Relaxed structures: F-43m TiPtGe(100) on I41/amd Mg2NF(001)

2 cells of TiPtGe(100) on 2 of Mg2NF(001), with [001] along [110]; the film is strained by −1.0% and −1.0% in the plane and +1.2% along its normal. The learned potential PET-MAD placed the film on the substrate, for up to three pairs of terminations. DFT then relaxed up to 6 Å on each side of the interface, with the rest of the substrate held and the rest of the film rigid, and the same atoms of each slab alone.

The interface (16 F, 16 Ge, 32 Mg, 16 N, 16 Pt and 16 Ti atoms), relaxed in r2SCAN+rVV10:
112
Lattice="4.1561 4.1561 0 -4.1561 4.1561 0 0 0 56" pbc="T T F"
Mg 2.074 2.078 6.828
Mg 2.074 6.234 6.828
F -0.002 2.078 6.89
F -0.002 6.234 6.89
N -2.082 4.156 7.159
N 2.074 4.156 7.159
Mg -0.003 4.154 7.416
Mg 4.153 4.154 7.416
Mg -2.08 4.155 9.255
Mg 2.076 4.155 9.255
N -0.002 4.156 9.631
N 4.155 4.156 9.631
F 2.077 2.076 9.688
F 2.077 6.233 9.688
Mg -0.002 2.077 10.02
Mg -0.002 6.234 10.02
Mg 0 0 11.762
Mg 0 4.156 11.762
N 0 2.078 12.131
F -2.078 4.156 12.131
F 2.078 4.156 12.131
N 0 6.234 12.131
Mg -2.078 2.078 12.5
Mg 2.078 2.078 12.5
Mg 0 2.078 14.259
Mg 0 6.234 14.259
F 0 0 14.628
N -2.078 2.078 14.628
N 2.078 2.078 14.628
F 0 4.156 14.628
Mg -2.078 4.156 14.997
Mg 2.078 4.156 14.997
Mg -2.078 2.078 16.756
Mg 2.078 2.078 16.756
F 0 2.078 17.125
N -2.078 4.156 17.125
N 2.078 4.156 17.125
F 0 6.234 17.125
Mg 0 0 17.493
Mg 0 4.156 17.493
Mg -2.078 4.156 19.252
Mg 2.078 4.156 19.252
N 0 0 19.621
F -2.078 2.078 19.621
F 2.078 2.078 19.621
N 0 4.156 19.621
Mg 0 2.078 19.99
Mg 0 6.234 19.99
Mg 0.003 4.156 21.806
Mg 4.154 4.156 21.806
N 0 2.078 22.089
F 2.078 4.156 22.093
N 0 6.234 22.089
Mg 2.078 2.132 22.414
F -2.078 4.156 22.379
Mg 2.078 6.18 22.414
F 0.057 4.156 24.005
F 4.099 4.156 24.005
Mg 0 2.078 24.27
Mg 0 6.233 24.27
Mg -2.078 4.155 24.544
N -2.078 2.087 24.653
N -2.078 6.226 24.651
Mg 2.079 4.157 25.014
Ti -2.08 2.353 26.691
Ti -2.08 5.958 26.685
Ge -3.86 4.16 27.053
Ge -0.29 4.16 27.054
Pt 2.084 4.147 27.705
Pt -0.008 2.081 28.598
Pt -0.006 6.238 28.598
Ge -2.085 2.094 30.058
Ti -0.001 4.16 30.065
Ti 4.146 4.16 30.066
Ge -2.085 6.226 30.059
Pt -2.084 4.16 31.57
Pt 2.072 4.16 31.57
Ti 2.072 2.082 33.073
Ge -0.006 4.16 33.073
Ge 4.151 4.16 33.073
Ti 2.072 6.238 33.073
Pt -0.006 2.082 34.576
Pt -0.006 6.238 34.576
Ge 2.072 2.082 36.079
Ti -0.006 4.16 36.079
Ti 4.151 4.16 36.079
Ge 2.072 6.238 36.079
Pt -2.084 4.16 37.581
Pt 2.072 4.16 37.581
Ti 2.072 2.082 39.084
Ge -0.006 4.16 39.084
Ge 4.151 4.16 39.084
Ti 2.072 6.238 39.084
Pt -0.006 2.082 40.587
Pt -0.006 6.238 40.587
Ge 2.072 2.082 42.09
Ti -0.006 4.16 42.09
Ti 4.151 4.16 42.09
Ge 2.072 6.238 42.09
Pt -2.084 4.16 43.593
Pt 2.072 4.16 43.593
Ti 2.075 2.087 45.098
Ge -0.005 4.161 45.069
Ge 4.149 4.161 45.07
Ti 2.075 6.236 45.101
Pt -0.002 2.08 46.56
Pt -0.003 6.237 46.56
Ge 2.075 2.205 48.133
Ti 0.189 4.161 48.052
Ti 3.96 4.161 48.054
Ge 2.076 6.119 48.137
Pt -2.079 4.161 49.177

The strained slab of F-43m TiPtGe(100) alone (16 Ge, 16 Pt and 16 Ti atoms), relaxed in r2SCAN+rVV10:
48
Lattice="4.1561 4.1561 0 -4.1561 4.1561 0 0 0 38.4" pbc="T T F"
Pt 2.069 4.152 7.529
Ge -4.031 4.152 8.623
Ge -0.142 4.152 8.623
Ti -2.086 2.236 8.716
Ti -2.086 6.067 8.716
Pt -0.008 2.074 10.221
Pt -0.008 6.23 10.221
Ge 2.07 2.07 11.698
Ti -0.011 4.152 11.687
Ti 4.15 4.152 11.687
Ge 2.07 6.234 11.698
Pt -2.087 4.152 13.189
Pt 2.07 4.152 13.189
Ti 2.07 2.074 14.692
Ge -0.008 4.152 14.692
Ge 4.148 4.152 14.692
Ti 2.07 6.23 14.692
Pt -0.009 2.074 16.194
Pt -0.008 6.23 16.194
Ge 2.07 2.074 17.697
Ti -0.008 4.152 17.697
Ti 4.148 4.152 17.697
Ge 2.07 6.23 17.697
Pt -2.087 4.152 19.2
Pt 2.07 4.152 19.2
Ti 2.07 2.074 20.703
Ge -0.008 4.152 20.703
Ge 4.148 4.152 20.703
Ti 2.07 6.23 20.703
Pt -0.009 2.074 22.206
Pt -0.008 6.23 22.206
Ge 2.07 2.074 23.708
Ti -0.008 4.152 23.708
Ti 4.148 4.152 23.708
Ge 2.07 6.23 23.708
Pt -2.087 4.152 25.211
Pt 2.07 4.152 25.211
Ti 2.072 2.079 26.717
Ge -0.008 4.153 26.688
Ge 4.146 4.153 26.688
Ti 2.072 6.228 26.72
Pt -0.005 2.072 28.179
Pt -0.006 6.229 28.178
Ti 0.186 4.153 29.67
Ti 3.957 4.153 29.673
Ge 2.072 2.197 29.751
Ge 2.073 6.111 29.755
Pt -2.082 4.153 30.795
